Relaxed surfaces of SbSeCl (P321)

Miller indices refer to the conventional cell with roughly a = 10.5 Å, c = 13.2 Å. A slab's termination, or an adsorbate's site, needn't be the most stable one. Unless it was free, the lattice is the bulk crystal's, which may come from another functional.

A (0001) slab (14 Cl, 14 Sb and 14 Se atoms), relaxed in r2SCAN+D4:
42
Lattice="10.7438 0 0 -5.3719 9.3044 0 0 0 24.0067" pbc="T T F"
Se 4.542 1 7.175
Se 0.849 2.489 7.187
Se 7.607 3.434 7.175
Se 3.967 4.871 7.175
Se -3.641 7.324 7.187
Se 2.791 8.795 7.187
Se 0 6.203 7.378
Sb 6.78 1.345 8.635
Sb 3.147 2.76 8.635
Sb 6.188 5.199 8.635
Sb 0 0 8.701
Sb -0.612 3.968 8.839
Sb 2.241 6.791 8.839
Sb -1.63 7.85 8.839
Cl 1.955 0.406 10.316
Cl 9.415 1.49 10.316
Cl 4.746 7.408 10.316
Cl 5.372 3.101 10.419
Cl 1.269 4.381 10.527
Cl -2.212 6.015 10.527
Cl 0.943 8.213 10.527
Cl 6.315 1.091 13.48
Cl 3.16 3.29 13.48
Cl 6.641 4.923 13.48
Cl 0 6.203 13.588
Cl -0.626 1.896 13.691
Cl 4.043 7.815 13.691
Cl -3.417 8.898 13.691
Sb 3.742 1.454 15.167
Sb 7.613 2.514 15.167
Sb 4.76 5.336 15.167
Sb 0 0 15.306
Sb 0.817 4.105 15.371
Sb -2.225 6.545 15.371
Sb 1.409 7.959 15.371
Se 5.372 3.101 16.628
Se 8.163 0.509 16.82
Se 1.731 1.98 16.82
Se -1.405 4.433 16.832
Se 2.235 5.871 16.832
Se 6.221 6.815 16.82
Se -0.83 8.305 16.832

A (0001) slab (14 Cl, 14 Sb and 14 Se atoms), relaxed in r2SCAN+D4:
42
Lattice="10.7438 0 0 -5.3719 9.3044 0 0 0 24.3112" pbc="T T F"
Cl 6.365 1.102 7.162
Cl 3.144 3.242 7.162
Cl 6.607 4.961 7.162
Cl 0 6.203 7.329
Cl -0.61 1.908 7.353
Cl 4.025 7.822 7.353
Cl -3.415 8.879 7.353
Sb 3.753 1.447 8.838
Sb 7.614 2.526 8.838
Sb 4.749 5.331 8.838
Sb 0 0 8.937
Sb 0.827 4.119 9.133
Sb -2.218 6.529 9.133
Sb 1.392 7.961 9.133
Se 5.372 3.101 10.296
Se 8.174 0.554 10.505
Se 1.765 1.949 10.505
Se 6.177 6.802 10.505
Se -1.388 4.422 10.591
Se 2.237 5.892 10.591
Se -0.849 8.295 10.591
Se 4.523 1.009 13.72
Se 7.608 3.413 13.72
Se 3.984 4.883 13.72
Se 0.805 2.503 13.807
Se -3.607 7.356 13.807
Se 2.802 8.75 13.807
Se 0 6.203 14.015
Sb 6.764 1.343 15.178
Sb 3.153 2.775 15.178
Sb 6.199 5.186 15.178
Sb 0 0 15.374
Sb -0.623 3.973 15.474
Sb 2.242 6.778 15.474
Sb -1.619 7.857 15.474
Cl 1.957 0.425 16.958
Cl 9.397 1.482 16.958
Cl 5.372 3.101 16.982
Cl 4.761 7.397 16.958
Cl 1.236 4.343 17.149
Cl -2.228 6.063 17.149
Cl 0.993 8.203 17.149
